Relaxed structures from a DFT study of an adlayer of NH on N-terminated ε-TaN(10-11)

They can include metastable forms and reference structures, such as a clean host or a free molecule. Learned potentials proposed many of the starting structures, and made any amorphous part.

A slab (HN49Ta48), relaxed in rev-vdW-DF2 with the first 56 atoms held:
98
Lattice="10.7408 0 0 0 10.4199 0 0 0 25" pbc="T T F"
N 3.712 1.023 6
N 9.083 3.628 6
N 3.712 6.233 6
N 9.083 8.838 6
Ta 5.541 0 6.553
Ta 0.17 2.605 6.553
Ta 5.541 5.21 6.553
Ta 0.17 7.815 6.553
Ta 2.224 0 6.961
N 7.594 0.559 6.961
Ta 7.594 2.605 6.961
N 2.224 3.164 6.961
Ta 2.224 5.21 6.961
N 7.594 5.769 6.961
Ta 7.594 7.815 6.961
N 2.224 8.374 6.961
Ta 9.648 0 7.369
Ta 4.277 2.605 7.369
Ta 9.648 5.21 7.369
Ta 4.277 7.815 7.369
N 0.735 1.023 7.922
N 6.106 3.628 7.922
N 0.735 6.233 7.922
N 6.106 8.838 7.922
N 5.292 1.023 8.447
N 10.662 3.628 8.447
N 5.292 6.233 8.447
N 10.662 8.838 8.447
Ta 7.12 0 9
Ta 1.75 2.605 9
Ta 7.12 5.21 9
Ta 1.75 7.815 9
Ta 3.803 0 9.408
N 9.174 0.559 9.408
Ta 9.174 2.605 9.408
N 3.803 3.164 9.408
Ta 3.803 5.21 9.408
N 9.174 5.769 9.408
Ta 9.174 7.815 9.408
N 3.803 8.374 9.408
Ta 0.486 0 9.816
Ta 5.857 2.605 9.816
Ta 0.486 5.21 9.816
Ta 5.857 7.815 9.816
N 2.315 1.023 10.369
N 7.685 3.628 10.369
N 2.315 6.233 10.369
N 7.685 8.838 10.369
N 6.872 1.023 10.894
N 1.501 3.628 10.894
N 6.872 6.233 10.894
N 1.501 8.838 10.894
Ta 8.7 0 11.447
Ta 3.33 2.605 11.447
Ta 8.7 5.21 11.447
Ta 3.33 7.815 11.447
Ta 0.015 2.598 11.847
N 0.01 0.557 11.858
N 5.381 3.151 11.862
Ta 5.393 5.195 11.858
N 0.014 5.771 11.865
Ta 0.015 7.81 11.863
N 5.378 8.36 11.87
Ta 5.39 10.405 11.859
Ta 2.063 0.014 12.249
Ta 7.434 2.603 12.267
Ta 2.071 5.214 12.275
Ta 7.425 7.808 12.278
N 3.895 1.027 12.794
N 9.274 3.629 12.796
N 3.913 6.23 12.815
N 9.271 8.839 12.808
N 8.414 1.007 13.329
N 3.041 3.599 13.317
N 8.416 6.205 13.347
N 3.036 8.838 13.261
Ta 10.347 0.013 13.94
Ta 4.965 2.584 13.932
Ta 10.357 5.248 13.94
Ta 4.933 7.789 13.944
N 1.621 0.604 14.302
Ta 1.49 2.615 14.267
N 6.998 3.176 14.325
Ta 6.868 5.187 14.27
N 6.96 8.392 14.335
Ta 6.876 10.413 14.263
N 1.668 5.827 14.362
Ta 1.579 7.842 14.384
Ta 9.098 2.641 14.595
Ta 3.748 5.151 14.604
Ta 9.11 7.85 14.605
Ta 3.638 10.391 14.637
N 5.348 0.902 15.151
N 0.003 3.59 15.16
N 5.357 6.136 15.175
N 0.015 8.798 15.175
N 3.474 8.527 15.578
H 3.674 8.279 16.555

A slab (H4N52Ta48), relaxed in rev-vdW-DF2 with the first 56 atoms held:
104
Lattice="10.7408 0 0 0 10.4199 0 0 0 25" pbc="T T F"
N 3.712 1.023 6
N 9.083 3.628 6
N 3.712 6.233 6
N 9.083 8.838 6
Ta 5.541 0 6.553
Ta 0.17 2.605 6.553
Ta 5.541 5.21 6.553
Ta 0.17 7.815 6.553
Ta 2.224 0 6.961
N 7.594 0.559 6.961
Ta 7.594 2.605 6.961
N 2.224 3.164 6.961
Ta 2.224 5.21 6.961
N 7.594 5.769 6.961
Ta 7.594 7.815 6.961
N 2.224 8.374 6.961
Ta 9.648 0 7.369
Ta 4.277 2.605 7.369
Ta 9.648 5.21 7.369
Ta 4.277 7.815 7.369
N 0.735 1.023 7.922
N 6.106 3.628 7.922
N 0.735 6.233 7.922
N 6.106 8.838 7.922
N 5.292 1.023 8.447
N 10.662 3.628 8.447
N 5.292 6.233 8.447
N 10.662 8.838 8.447
Ta 7.12 0 9
Ta 1.75 2.605 9
Ta 7.12 5.21 9
Ta 1.75 7.815 9
Ta 3.803 0 9.408
N 9.174 0.559 9.408
Ta 9.174 2.605 9.408
N 3.803 3.164 9.408
Ta 3.803 5.21 9.408
N 9.174 5.769 9.408
Ta 9.174 7.815 9.408
N 3.803 8.374 9.408
Ta 0.486 0 9.816
Ta 5.857 2.605 9.816
Ta 0.486 5.21 9.816
Ta 5.857 7.815 9.816
N 2.315 1.023 10.369
N 7.685 3.628 10.369
N 2.315 6.233 10.369
N 7.685 8.838 10.369
N 6.872 1.023 10.894
N 1.501 3.628 10.894
N 6.872 6.233 10.894
N 1.501 8.838 10.894
Ta 8.7 0 11.447
Ta 3.33 2.605 11.447
Ta 8.7 5.21 11.447
Ta 3.33 7.815 11.447
N 0.015 0.556 11.876
Ta 0.013 2.601 11.865
N 5.385 3.161 11.876
Ta 5.383 5.206 11.865
N 0.015 5.766 11.876
Ta 0.013 7.811 11.865
N 5.385 8.371 11.876
Ta 5.383 10.416 11.865
Ta 2.058 0.014 12.272
Ta 7.429 2.619 12.272
Ta 2.058 5.224 12.272
Ta 7.429 7.829 12.272
N 3.9 1.035 12.807
N 9.271 3.64 12.808
N 3.9 6.245 12.807
N 9.271 8.85 12.808
N 8.414 1.006 13.264
N 3.044 3.611 13.264
N 8.414 6.216 13.264
N 3.044 8.821 13.264
Ta 4.933 2.543 13.946
Ta 10.304 5.148 13.946
Ta 4.932 7.753 13.946
Ta 10.304 10.358 13.946
N 1.628 0.608 14.34
N 7 3.213 14.341
N 1.628 5.817 14.34
N 6.999 8.423 14.341
Ta 6.947 0.016 14.369
Ta 1.577 2.621 14.369
Ta 6.947 5.226 14.37
Ta 1.577 7.83 14.369
Ta 9.052 2.503 14.64
Ta 3.681 5.108 14.641
Ta 9.053 7.713 14.64
Ta 3.681 10.319 14.64
N 5.343 0.888 15.201
N 10.713 3.493 15.202
N 5.343 6.098 15.201
N 10.713 8.702 15.202
N 8.7 0.721 15.63
N 3.327 3.329 15.633
N 8.7 5.93 15.63
N 3.328 8.539 15.632
H 8.847 0.459 16.612
H 3.474 3.066 16.614
H 8.846 5.669 16.612
H 3.477 8.275 16.613

A slab (H4N52Ta48), relaxed in rev-vdW-DF2 with the first 56 atoms held:
104
Lattice="10.7408 0 0 0 10.4199 0 0 0 25" pbc="T T F"
N 3.712 1.023 6
N 9.083 3.628 6
N 3.712 6.233 6
N 9.083 8.838 6
Ta 5.541 0 6.553
Ta 0.17 2.605 6.553
Ta 5.541 5.21 6.553
Ta 0.17 7.815 6.553
Ta 2.224 0 6.961
N 7.594 0.559 6.961
Ta 7.594 2.605 6.961
N 2.224 3.164 6.961
Ta 2.224 5.21 6.961
N 7.594 5.769 6.961
Ta 7.594 7.815 6.961
N 2.224 8.374 6.961
Ta 9.648 0 7.369
Ta 4.277 2.605 7.369
Ta 9.648 5.21 7.369
Ta 4.277 7.815 7.369
N 0.735 1.023 7.922
N 6.106 3.628 7.922
N 0.735 6.233 7.922
N 6.106 8.838 7.922
N 5.292 1.023 8.447
N 10.662 3.628 8.447
N 5.292 6.233 8.447
N 10.662 8.838 8.447
Ta 7.12 0 9
Ta 1.75 2.605 9
Ta 7.12 5.21 9
Ta 1.75 7.815 9
Ta 3.803 0 9.408
N 9.174 0.559 9.408
Ta 9.174 2.605 9.408
N 3.803 3.164 9.408
Ta 3.803 5.21 9.408
N 9.174 5.769 9.408
Ta 9.174 7.815 9.408
N 3.803 8.374 9.408
Ta 0.486 0 9.816
Ta 5.857 2.605 9.816
Ta 0.486 5.21 9.816
Ta 5.857 7.815 9.816
N 2.315 1.023 10.369
N 7.685 3.628 10.369
N 2.315 6.233 10.369
N 7.685 8.838 10.369
N 6.872 1.023 10.894
N 1.501 3.628 10.894
N 6.872 6.233 10.894
N 1.501 8.838 10.894
Ta 8.7 0 11.447
Ta 3.33 2.605 11.447
Ta 8.7 5.21 11.447
Ta 3.33 7.815 11.447
N 0.016 0.558 11.866
Ta 0.011 2.603 11.861
N 5.385 3.152 11.87
Ta 5.387 5.204 11.867
N 0.009 5.768 11.877
Ta 0.012 7.811 11.868
N 5.389 8.367 11.881
Ta 5.385 10.412 11.864
Ta 2.062 0.017 12.266
Ta 7.43 2.612 12.265
Ta 2.047 5.223 12.269
Ta 7.434 7.824 12.288
N 3.902 1.034 12.808
N 9.267 3.643 12.806
N 3.892 6.245 12.81
N 9.27 8.848 12.793
N 8.419 1 13.267
N 3.043 3.622 13.256
N 8.402 6.195 13.345
N 3.045 8.825 13.258
Ta 4.932 2.529 13.95
Ta 4.935 7.761 13.942
Ta 10.316 10.382 13.924
Ta 10.289 5.141 13.989
N 1.653 0.611 14.336
N 6.96 3.184 14.302
Ta 6.839 5.189 14.254
Ta 6.949 0.019 14.377
Ta 1.572 2.617 14.363
N 1.633 5.824 14.352
Ta 1.579 7.85 14.359
N 6.988 8.423 14.362
Ta 9.053 2.498 14.649
Ta 3.645 5.108 14.632
Ta 3.684 10.31 14.638
Ta 9.072 7.78 14.655
N 5.328 0.884 15.209
N 10.731 3.456 15.209
N 5.314 6.078 15.184
N 0.017 8.777 15.175
N 3.391 3.282 15.596
N 3.364 8.506 15.611
N 8.586 0.784 15.677
N 9.463 6.118 15.685
H 3.554 3.015 16.574
H 9.951 5.999 16.58
H 3.522 8.244 16.592
H 8.694 0.528 16.665

A slab (H5N53Ta48), relaxed in rev-vdW-DF2 with the first 56 atoms held:
106
Lattice="10.7408 0 0 0 10.4199 0 0 0 25" pbc="T T F"
N 3.712 1.023 6
N 9.083 3.628 6
N 3.712 6.233 6
N 9.083 8.838 6
Ta 5.541 0 6.553
Ta 0.17 2.605 6.553
Ta 5.541 5.21 6.553
Ta 0.17 7.815 6.553
Ta 2.224 0 6.961
N 7.594 0.559 6.961
Ta 7.594 2.605 6.961
N 2.224 3.164 6.961
Ta 2.224 5.21 6.961
N 7.594 5.769 6.961
Ta 7.594 7.815 6.961
N 2.224 8.374 6.961
Ta 9.648 0 7.369
Ta 4.277 2.605 7.369
Ta 9.648 5.21 7.369
Ta 4.277 7.815 7.369
N 0.735 1.023 7.922
N 6.106 3.628 7.922
N 0.735 6.233 7.922
N 6.106 8.838 7.922
N 5.292 1.023 8.447
N 10.662 3.628 8.447
N 5.292 6.233 8.447
N 10.662 8.838 8.447
Ta 7.12 0 9
Ta 1.75 2.605 9
Ta 7.12 5.21 9
Ta 1.75 7.815 9
Ta 3.803 0 9.408
N 9.174 0.559 9.408
Ta 9.174 2.605 9.408
N 3.803 3.164 9.408
Ta 3.803 5.21 9.408
N 9.174 5.769 9.408
Ta 9.174 7.815 9.408
N 3.803 8.374 9.408
Ta 0.486 0 9.816
Ta 5.857 2.605 9.816
Ta 0.486 5.21 9.816
Ta 5.857 7.815 9.816
N 2.315 1.023 10.369
N 7.685 3.628 10.369
N 2.315 6.233 10.369
N 7.685 8.838 10.369
N 6.872 1.023 10.894
N 1.501 3.628 10.894
N 6.872 6.233 10.894
N 1.501 8.838 10.894
Ta 8.7 0 11.447
Ta 3.33 2.605 11.447
Ta 8.7 5.21 11.447
Ta 3.33 7.815 11.447
N 5.374 3.149 11.849
Ta 5.385 5.198 11.836
N 0.025 0.573 11.867
Ta 0.007 2.612 11.862
N 0.003 5.775 11.887
Ta 0.012 7.825 11.878
N 5.393 8.367 11.875
Ta 5.387 10.41 11.87
Ta 7.424 2.597 12.23
Ta 2.068 0.01 12.263
Ta 2.056 5.224 12.256
Ta 7.443 7.827 12.316
N 3.889 1.029 12.804
N 3.918 6.229 12.786
N 9.277 8.877 12.809
N 9.269 3.633 12.853
N 3.032 3.635 13.24
N 8.418 1.034 13.258
N 3.068 8.807 13.272
N 8.416 6.188 13.43
Ta 10.315 0.02 13.932
Ta 4.89 2.521 13.926
Ta 4.977 7.756 13.93
Ta 10.373 5.181 14.012
N 6.849 3.052 14.195
N 1.631 0.627 14.303
Ta 1.563 2.635 14.339
N 1.665 5.835 14.314
Ta 6.933 0.04 14.359
Ta 6.882 5.105 14.379
Ta 1.577 7.874 14.357
N 7.034 8.453 14.386
Ta 3.665 5.146 14.616
Ta 8.905 2.642 14.735
Ta 9.143 7.815 14.672
Ta 3.684 10.272 14.655
N 5.321 0.863 15.201
N 0.015 3.498 15.171
N 5.34 6.084 15.188
N 0.026 8.864 15.173
N 3.484 3.274 15.544
N 8.854 0.713 15.557
N 9.921 6.316 15.711
N 3.167 8.617 15.71
N 8.157 4.248 15.78
H 8.758 4.863 16.343
H 10.636 6.418 16.439
H 9.032 0.485 16.544
H 3.679 3.011 16.519
H 3.24 8.363 16.701

A slab (H5N53Ta48), relaxed in rev-vdW-DF2 with the first 56 atoms held:
106
Lattice="10.7408 0 0 0 10.4199 0 0 0 25" pbc="T T F"
N 3.712 1.023 6
N 9.083 3.628 6
N 3.712 6.233 6
N 9.083 8.838 6
Ta 5.541 0 6.553
Ta 0.17 2.605 6.553
Ta 5.541 5.21 6.553
Ta 0.17 7.815 6.553
Ta 2.224 0 6.961
N 7.594 0.559 6.961
Ta 7.594 2.605 6.961
N 2.224 3.164 6.961
Ta 2.224 5.21 6.961
N 7.594 5.769 6.961
Ta 7.594 7.815 6.961
N 2.224 8.374 6.961
Ta 9.648 0 7.369
Ta 4.277 2.605 7.369
Ta 9.648 5.21 7.369
Ta 4.277 7.815 7.369
N 0.735 1.023 7.922
N 6.106 3.628 7.922
N 0.735 6.233 7.922
N 6.106 8.838 7.922
N 5.292 1.023 8.447
N 10.662 3.628 8.447
N 5.292 6.233 8.447
N 10.662 8.838 8.447
Ta 7.12 0 9
Ta 1.75 2.605 9
Ta 7.12 5.21 9
Ta 1.75 7.815 9
Ta 3.803 0 9.408
N 9.174 0.559 9.408
Ta 9.174 2.605 9.408
N 3.803 3.164 9.408
Ta 3.803 5.21 9.408
N 9.174 5.769 9.408
Ta 9.174 7.815 9.408
N 3.803 8.374 9.408
Ta 0.486 0 9.816
Ta 5.857 2.605 9.816
Ta 0.486 5.21 9.816
Ta 5.857 7.815 9.816
N 2.315 1.023 10.369
N 7.685 3.628 10.369
N 2.315 6.233 10.369
N 7.685 8.838 10.369
N 6.872 1.023 10.894
N 1.501 3.628 10.894
N 6.872 6.233 10.894
N 1.501 8.838 10.894
Ta 8.7 0 11.447
Ta 3.33 2.605 11.447
Ta 8.7 5.21 11.447
Ta 3.33 7.815 11.447
N 0.003 5.754 11.849
Ta 0.015 7.803 11.836
Ta 5.383 0.009 11.878
N 0.022 0.551 11.875
Ta 0.017 2.595 11.87
N 5.396 3.177 11.867
Ta 5.377 5.217 11.863
N 5.373 8.38 11.888
Ta 2.053 5.202 12.229
Ta 2.072 0.012 12.316
Ta 7.439 2.615 12.263
Ta 7.426 7.829 12.256
N 3.906 1.062 12.809
N 9.259 3.633 12.804
N 9.288 8.834 12.785
N 3.899 6.238 12.854
N 8.402 6.239 13.241
N 8.44 0.993 13.272
N 3.047 3.639 13.258
N 3.045 8.791 13.431
Ta 4.945 2.624 13.932
Ta 10.26 5.125 13.926
Ta 10.346 10.36 13.93
Ta 5.002 7.785 14.014
N 1.477 5.655 14.195
N 7.003 3.231 14.304
Ta 6.933 5.24 14.339
N 7.034 8.44 14.315
Ta 6.949 0.059 14.356
N 1.663 0.638 14.386
Ta 1.562 2.645 14.358
Ta 1.51 7.709 14.379
Ta 9.034 7.751 14.616
Ta 3.772 -0.001 14.673
Ta 9.053 2.458 14.655
Ta 3.534 5.244 14.734
N 5.397 1.047 15.173
N 10.691 3.466 15.201
N 5.384 6.102 15.171
N 10.709 8.688 15.188
N 8.856 5.879 15.545
N 3.487 3.317 15.557
N 8.541 0.801 15.709
N 4.55 8.919 15.71
N 2.784 6.85 15.779
H 3.387 7.463 16.341
H 5.26 9.025 16.441
H 3.666 3.089 16.544
H 9.053 5.616 16.519
H 8.617 0.546 16.7

A slab (H5N53Ta48), relaxed in rev-vdW-DF2 with the first 56 atoms held:
106
Lattice="10.7408 0 0 0 10.4199 0 0 0 25" pbc="T T F"
N 3.712 1.023 6
N 9.083 3.628 6
N 3.712 6.233 6
N 9.083 8.838 6
Ta 5.541 0 6.553
Ta 0.17 2.605 6.553
Ta 5.541 5.21 6.553
Ta 0.17 7.815 6.553
Ta 2.224 0 6.961
N 7.594 0.559 6.961
Ta 7.594 2.605 6.961
N 2.224 3.164 6.961
Ta 2.224 5.21 6.961
N 7.594 5.769 6.961
Ta 7.594 7.815 6.961
N 2.224 8.374 6.961
Ta 9.648 0 7.369
Ta 4.277 2.605 7.369
Ta 9.648 5.21 7.369
Ta 4.277 7.815 7.369
N 0.735 1.023 7.922
N 6.106 3.628 7.922
N 0.735 6.233 7.922
N 6.106 8.838 7.922
N 5.292 1.023 8.447
N 10.662 3.628 8.447
N 5.292 6.233 8.447
N 10.662 8.838 8.447
Ta 7.12 0 9
Ta 1.75 2.605 9
Ta 7.12 5.21 9
Ta 1.75 7.815 9
Ta 3.803 0 9.408
N 9.174 0.559 9.408
Ta 9.174 2.605 9.408
N 3.803 3.164 9.408
Ta 3.803 5.21 9.408
N 9.174 5.769 9.408
Ta 9.174 7.815 9.408
N 3.803 8.374 9.408
Ta 0.486 0 9.816
Ta 5.857 2.605 9.816
Ta 0.486 5.21 9.816
Ta 5.857 7.815 9.816
N 2.315 1.023 10.369
N 7.685 3.628 10.369
N 2.315 6.233 10.369
N 7.685 8.838 10.369
N 6.872 1.023 10.894
N 1.501 3.628 10.894
N 6.872 6.233 10.894
N 1.501 8.838 10.894
Ta 8.7 0 11.447
Ta 3.33 2.605 11.447
Ta 8.7 5.21 11.447
Ta 3.33 7.815 11.447
N 0.006 0.562 11.88
Ta 0.002 2.608 11.855
N 5.389 3.157 11.865
Ta 5.386 5.206 11.862
N 0.013 5.764 11.872
Ta 0.019 7.803 11.868
N 5.389 8.366 11.868
Ta 5.387 10.415 11.858
Ta 2.063 0.022 12.255
Ta 7.444 2.605 12.279
Ta 2.055 5.217 12.259
Ta 7.432 7.815 12.27
N 3.906 1.026 12.804
N 9.267 3.652 12.796
N 3.888 6.243 12.808
N 9.283 8.83 12.818
N 3.035 3.614 13.25
N 3.051 8.844 13.239
N 8.409 6.205 13.323
N 8.415 1.002 13.385
Ta 4.942 2.541 13.934
Ta 4.928 7.75 13.928
Ta 10.288 5.166 13.985
Ta 10.37 10.355 13.97
N 6.909 3.226 14.248
N 1.657 0.613 14.332
Ta 6.85 5.214 14.251
N 1.651 5.786 14.345
Ta 1.63 7.806 14.323
N 6.894 8.331 14.286
Ta 1.541 2.642 14.364
Ta 6.928 10.397 14.415
Ta 3.646 5.079 14.633
Ta 3.663 10.323 14.635
Ta 9.038 7.86 14.715
Ta 8.988 2.564 14.791
N 0.152 8.746 15.141
N 5.315 0.877 15.197
N 0.02 3.534 15.184
N 5.295 6.066 15.182
N 8.583 9.698 15.515
N 3.401 3.253 15.585
N 3.477 8.473 15.561
N 9.414 6.136 15.658
H 9.027 10.262 16.246
N 8.304 1.918 16.362
H 3.672 8.202 16.533
H 3.567 2.987 16.563
H 9.807 5.962 16.589
H 7.741 1.728 17.189

A slab (H8N56Ta48), relaxed in rev-vdW-DF2 with the first 56 atoms held:
112
Lattice="10.7408 0 0 0 10.4199 0 0 0 25" pbc="T T F"
N 3.712 1.023 6
N 9.083 3.628 6
N 3.712 6.233 6
N 9.083 8.838 6
Ta 5.541 0 6.553
Ta 0.17 2.605 6.553
Ta 5.541 5.21 6.553
Ta 0.17 7.815 6.553
Ta 2.224 0 6.961
N 7.594 0.559 6.961
Ta 7.594 2.605 6.961
N 2.224 3.164 6.961
Ta 2.224 5.21 6.961
N 7.594 5.769 6.961
Ta 7.594 7.815 6.961
N 2.224 8.374 6.961
Ta 9.648 0 7.369
Ta 4.277 2.605 7.369
Ta 9.648 5.21 7.369
Ta 4.277 7.815 7.369
N 0.735 1.023 7.922
N 6.106 3.628 7.922
N 0.735 6.233 7.922
N 6.106 8.838 7.922
N 5.292 1.023 8.447
N 10.662 3.628 8.447
N 5.292 6.233 8.447
N 10.662 8.838 8.447
Ta 7.12 0 9
Ta 1.75 2.605 9
Ta 7.12 5.21 9
Ta 1.75 7.815 9
Ta 3.803 0 9.408
N 9.174 0.559 9.408
Ta 9.174 2.605 9.408
N 3.803 3.164 9.408
Ta 3.803 5.21 9.408
N 9.174 5.769 9.408
Ta 9.174 7.815 9.408
N 3.803 8.374 9.408
Ta 0.486 0 9.816
Ta 5.857 2.605 9.816
Ta 0.486 5.21 9.816
Ta 5.857 7.815 9.816
N 2.315 1.023 10.369
N 7.685 3.628 10.369
N 2.315 6.233 10.369
N 7.685 8.838 10.369
N 6.872 1.023 10.894
N 1.501 3.628 10.894
N 6.872 6.233 10.894
N 1.501 8.838 10.894
Ta 8.7 0 11.447
Ta 3.33 2.605 11.447
Ta 8.7 5.21 11.447
Ta 3.33 7.815 11.447
Ta 5.379 0.001 11.829
N 0.007 0.566 11.842
Ta 0.009 2.606 11.829
N 5.378 3.171 11.842
Ta 5.379 5.211 11.829
N 0.007 5.776 11.842
Ta 0.009 7.816 11.829
N 5.378 8.381 11.842
Ta 7.451 2.597 12.247
Ta 2.08 5.202 12.247
Ta 7.45 7.807 12.247
Ta 2.08 10.412 12.247
N 3.914 1.03 12.819
N 9.285 3.635 12.819
N 3.914 6.24 12.819
N 9.284 8.845 12.819
N 8.42 1.016 13.406
N 3.05 3.621 13.406
N 8.421 6.226 13.406
N 3.05 8.831 13.406
Ta 10.347 0.048 13.964
Ta 4.977 2.653 13.964
Ta 10.347 5.257 13.964
Ta 4.976 7.863 13.964
N 1.562 0.54 14.141
N 6.932 3.145 14.14
N 1.561 5.751 14.141
N 6.931 8.355 14.14
Ta 1.514 2.568 14.351
Ta 6.884 5.173 14.35
Ta 1.513 7.778 14.35
Ta 6.884 10.382 14.35
Ta 3.639 0.146 14.77
Ta 9.01 2.75 14.77
Ta 3.639 5.355 14.77
Ta 9.009 7.96 14.77
N 5.43 1.058 15.105
N 0.06 3.663 15.105
N 5.43 6.268 15.105
N 0.059 8.873 15.105
N 9.929 1.205 15.649
N 4.56 3.811 15.649
N 9.93 6.416 15.648
N 4.561 9.021 15.649
N 2.809 1.723 15.776
N 8.18 4.328 15.775
N 2.81 6.934 15.775
N 8.18 9.537 15.776
H 10.574 1.247 16.445
H 3.379 2.346 16.361
H 5.205 3.855 16.444
H 8.75 4.95 16.361
H 10.574 6.458 16.445
H 3.381 7.557 16.36
H 5.207 9.065 16.443
H 8.75 10.161 16.36

A slab (H8N56Ta48), relaxed in rev-vdW-DF2 with the first 56 atoms held:
112
Lattice="10.7408 0 0 0 10.4199 0 0 0 25" pbc="T T F"
N 3.712 1.023 6
N 9.083 3.628 6
N 3.712 6.233 6
N 9.083 8.838 6
Ta 5.541 0 6.553
Ta 0.17 2.605 6.553
Ta 5.541 5.21 6.553
Ta 0.17 7.815 6.553
Ta 2.224 0 6.961
N 7.594 0.559 6.961
Ta 7.594 2.605 6.961
N 2.224 3.164 6.961
Ta 2.224 5.21 6.961
N 7.594 5.769 6.961
Ta 7.594 7.815 6.961
N 2.224 8.374 6.961
Ta 9.648 0 7.369
Ta 4.277 2.605 7.369
Ta 9.648 5.21 7.369
Ta 4.277 7.815 7.369
N 0.735 1.023 7.922
N 6.106 3.628 7.922
N 0.735 6.233 7.922
N 6.106 8.838 7.922
N 5.292 1.023 8.447
N 10.662 3.628 8.447
N 5.292 6.233 8.447
N 10.662 8.838 8.447
Ta 7.12 0 9
Ta 1.75 2.605 9
Ta 7.12 5.21 9
Ta 1.75 7.815 9
Ta 3.803 0 9.408
N 9.174 0.559 9.408
Ta 9.174 2.605 9.408
N 3.803 3.164 9.408
Ta 3.803 5.21 9.408
N 9.174 5.769 9.408
Ta 9.174 7.815 9.408
N 3.803 8.374 9.408
Ta 0.486 0 9.816
Ta 5.857 2.605 9.816
Ta 0.486 5.21 9.816
Ta 5.857 7.815 9.816
N 2.315 1.023 10.369
N 7.685 3.628 10.369
N 2.315 6.233 10.369
N 7.685 8.838 10.369
N 6.872 1.023 10.894
N 1.501 3.628 10.894
N 6.872 6.233 10.894
N 1.501 8.838 10.894
Ta 8.7 0 11.447
Ta 3.33 2.605 11.447
Ta 8.7 5.21 11.447
Ta 3.33 7.815 11.447
Ta 5.383 0.004 11.845
Ta 0.006 2.606 11.843
N 5.377 3.17 11.838
N 5.393 8.381 11.842
N 10.737 0.562 11.851
Ta 5.384 5.218 11.852
N 0.019 5.776 11.861
Ta 0.021 7.811 11.852
Ta 2.072 10.419 12.2
Ta 7.441 2.595 12.261
Ta 2.08 5.219 12.288
Ta 7.447 7.806 12.268
N 3.912 1.028 12.846
N 9.285 3.648 12.838
N 3.913 6.263 12.796
N 9.281 8.837 12.811
N 3.083 8.879 13.214
N 8.416 1.024 13.422
N 3.015 3.591 13.409
N 8.42 6.197 13.414
Ta 4.961 2.62 13.928
Ta 4.956 7.838 13.907
Ta 10.312 0.01 14.005
Ta 10.399 5.306 13.978
N 1.55 0.5 14.1
N 6.903 3.111 14.181
N 6.905 8.35 14.229
N 1.705 5.87 14.335
Ta 1.624 7.882 14.281
Ta 1.448 2.546 14.397
Ta 6.888 5.155 14.377
Ta 6.912 10.379 14.432
Ta 3.463 0.046 14.729
Ta 3.756 5.183 14.663
Ta 9.08 7.91 14.721
Ta 9.032 2.771 14.772
N 0.066 3.73 15.134
N 5.363 6.231 15.144
N 0.16 8.819 15.103
N 5.29 1.002 15.18
N 3.476 8.505 15.507
N 10.114 1.303 15.629
N 8.519 9.648 15.553
N 4.544 3.688 15.686
N 9.871 6.386 15.693
N 2.698 1.613 15.818
N 8.143 4.293 15.817
N 6.209 0.731 16.217
H 8.96 10.194 16.293
H 0.016 1.323 16.426
H 3.299 2.212 16.399
H 5.27 3.801 16.404
H 8.729 4.934 16.369
H 10.533 6.45 16.471
H 3.603 8.262 16.499
H 6.565 1.598 16.649

A slab (H9N57Ta48), relaxed in rev-vdW-DF2 with the first 56 atoms held:
114
Lattice="10.7408 0 0 0 10.4199 0 0 0 25" pbc="T T F"
N 3.712 1.023 6
N 9.083 3.628 6
N 3.712 6.233 6
N 9.083 8.838 6
Ta 5.541 0 6.553
Ta 0.17 2.605 6.553
Ta 5.541 5.21 6.553
Ta 0.17 7.815 6.553
Ta 2.224 0 6.961
N 7.594 0.559 6.961
Ta 7.594 2.605 6.961
N 2.224 3.164 6.961
Ta 2.224 5.21 6.961
N 7.594 5.769 6.961
Ta 7.594 7.815 6.961
N 2.224 8.374 6.961
Ta 9.648 0 7.369
Ta 4.277 2.605 7.369
Ta 9.648 5.21 7.369
Ta 4.277 7.815 7.369
N 0.735 1.023 7.922
N 6.106 3.628 7.922
N 0.735 6.233 7.922
N 6.106 8.838 7.922
N 5.292 1.023 8.447
N 10.662 3.628 8.447
N 5.292 6.233 8.447
N 10.662 8.838 8.447
Ta 7.12 0 9
Ta 1.75 2.605 9
Ta 7.12 5.21 9
Ta 1.75 7.815 9
Ta 3.803 0 9.408
N 9.174 0.559 9.408
Ta 9.174 2.605 9.408
N 3.803 3.164 9.408
Ta 3.803 5.21 9.408
N 9.174 5.769 9.408
Ta 9.174 7.815 9.408
N 3.803 8.374 9.408
Ta 0.486 0 9.816
Ta 5.857 2.605 9.816
Ta 0.486 5.21 9.816
Ta 5.857 7.815 9.816
N 2.315 1.023 10.369
N 7.685 3.628 10.369
N 2.315 6.233 10.369
N 7.685 8.838 10.369
N 6.872 1.023 10.894
N 1.501 3.628 10.894
N 6.872 6.233 10.894
N 1.501 8.838 10.894
Ta 8.7 0 11.447
Ta 3.33 2.605 11.447
Ta 8.7 5.21 11.447
Ta 3.33 7.815 11.447
Ta 5.389 0.004 11.848
Ta 0.006 2.601 11.832
N 5.379 3.174 11.834
N 0.014 5.788 11.848
Ta 0 7.811 11.791
N 5.392 8.383 11.845
N -0.001 0.552 11.852
Ta 5.38 5.22 11.851
Ta 2.079 0.001 12.207
Ta 7.447 2.588 12.253
Ta 2.091 5.21 12.253
Ta 7.452 7.807 12.272
N 3.918 1.039 12.829
N 9.281 3.633 12.822
N 3.91 6.252 12.824
N 9.312 8.812 12.82
N 3.04 8.83 13.306
N 8.432 1.011 13.421
N 3.028 3.622 13.43
N 8.417 6.198 13.413
Ta 4.968 2.66 13.927
Ta 4.959 7.858 13.908
Ta 10.337 0.01 13.993
Ta 10.356 5.268 13.967
N 1.542 0.529 14.112
N 1.571 5.893 14.107
N 6.916 3.099 14.166
N 6.925 8.369 14.224
Ta 1.474 2.566 14.351
Ta 6.849 5.159 14.365
Ta 6.926 10.392 14.426
Ta 3.487 0.13 14.709
Ta 1.903 7.777 14.699
Ta 9.066 7.918 14.743
Ta 9.014 2.749 14.762
Ta 3.647 5.29 14.829
N 0.246 8.74 15.014
N 0.06 3.703 15.107
N 5.38 6.264 15.122
N 5.326 1.041 15.185
N 10.081 1.274 15.639
N 3.781 8.756 15.6
N 8.555 9.63 15.578
N 4.6 3.735 15.669
N 9.901 6.387 15.666
N 2.726 1.701 15.789
N 8.15 4.294 15.787
N 6.261 0.782 16.207
N 2.661 6.433 16.178
H 8.976 10.204 16.311
H 0.04 1.37 16.384
H 3.327 2.318 16.352
H 5.268 3.802 16.444
H 8.727 4.921 16.362
H 10.602 6.41 16.416
H 6.638 1.652 16.614
H 4.079 8.583 16.565
H 3.187 6.78 16.989
